Relaxed structures: Fm-3m LaN(100) on Pm-3m SrTiO3(100)

1 cell of LaN(100) on 1 of SrTiO3(100), with [01-1] along [010]; the film is strained by +4.3% and +4.3% in the plane and −2.2% along its normal. The learned potential PET-MAD placed the film on the substrate, for up to three pairs of terminations. DFT then relaxed up to 6 Å on each side of the interface, with the rest of the substrate held and the rest of the film rigid, and the same atoms of each slab alone.

The interface (9 La, 9 N, 15 O, 5 Sr and 5 Ti atoms), relaxed in r2SCAN+rVV10:
43
Lattice="3.902 0 0 0 3.902 0 0 0 53.76" pbc="T T F"
O 1.948 1.948 6.956
Sr 0.004 0.002 7.164
O 3.901 1.949 8.902
Ti 1.952 1.952 8.857
O 1.95 3.9 8.901
Sr 0.002 0.001 10.91
O 1.95 1.949 10.867
O 1.951 0 12.803
O 0 1.951 12.803
Ti 1.951 1.951 12.803
Sr 0 0 14.754
O 1.951 1.951 14.754
O 1.951 0 16.705
O 0 1.951 16.705
Ti 1.951 1.951 16.705
Sr 0 0 18.656
O 1.951 1.951 18.656
O 1.952 0 20.605
Ti 1.949 1.948 20.613
O 0.001 1.951 20.605
O 1.952 1.952 22.55
Sr 3.9 3.899 22.492
O 0 1.939 24.541
O 1.951 3.898 24.542
Ti 1.95 1.943 24.585
La 3.901 3.891 26.364
N 1.951 1.956 26.555
N 3.899 0.093 28.945
La 1.951 1.868 28.992
N 1.95 1.914 31.547
La 3.901 3.865 31.547
La 1.95 1.914 34.133
N 3.901 3.865 34.133
N 1.95 1.914 36.718
La 3.901 3.865 36.718
La 1.95 1.914 39.304
N 3.901 3.865 39.304
N 1.95 1.914 41.889
La 3.901 3.865 41.889
La 1.968 1.968 44.412
N 3.876 3.845 44.46
N 1.917 1.554 46.785
La 0.003 0.078 46.874

The slab of Pm-3m SrTiO3(100) alone (15 O, 5 Sr and 5 Ti atoms), relaxed in r2SCAN+rVV10:
25
Lattice="3.902 0 0 0 3.902 0 0 0 30.72" pbc="T T F"
O 1.948 1.948 6.599
Sr 0.004 0.002 6.807
O 3.901 1.949 8.545
Ti 1.952 1.952 8.499
O 1.95 3.9 8.544
O 1.95 1.949 10.51
Sr 0.002 0.001 10.553
O 1.951 0 12.445
O 0 1.951 12.445
Ti 1.951 1.951 12.445
Sr 0 0 14.396
O 1.951 1.951 14.396
O 1.951 0 16.347
O 0 1.951 16.347
Ti 1.951 1.951 16.347
Sr 0 0 18.298
O 1.951 1.951 18.298
O 1.932 0.014 20.237
Ti 1.982 1.923 20.225
O 3.884 1.966 20.236
O 1.955 1.967 22.195
Sr 3.893 3.88 22.303
Ti 1.903 1.898 24.036
O 1.982 0.043 24.112
O 0.037 1.985 24.114

The strained slab of Fm-3m LaN(100) alone (9 La and 9 N atoms), relaxed in r2SCAN+rVV10:
18
Lattice="3.902 0 0 0 3.902 0 0 0 33.6" pbc="T T F"
La 0.107 3.872 6.579
N 1.572 1.922 6.705
La 2.029 1.919 9.05
N 3.846 3.874 8.999
N 1.949 1.92 11.629
La 3.9 3.871 11.629
La 1.949 1.92 14.214
N 3.9 3.871 14.214
N 1.949 1.92 16.8
La 3.9 3.871 16.8
La 1.949 1.92 19.386
N 3.9 3.871 19.386
N 1.949 1.92 21.971
La 3.9 3.871 21.971
La 1.966 1.974 24.494
N 3.874 3.852 24.542
N 1.916 1.56 26.867
La 0.001 0.084 26.956
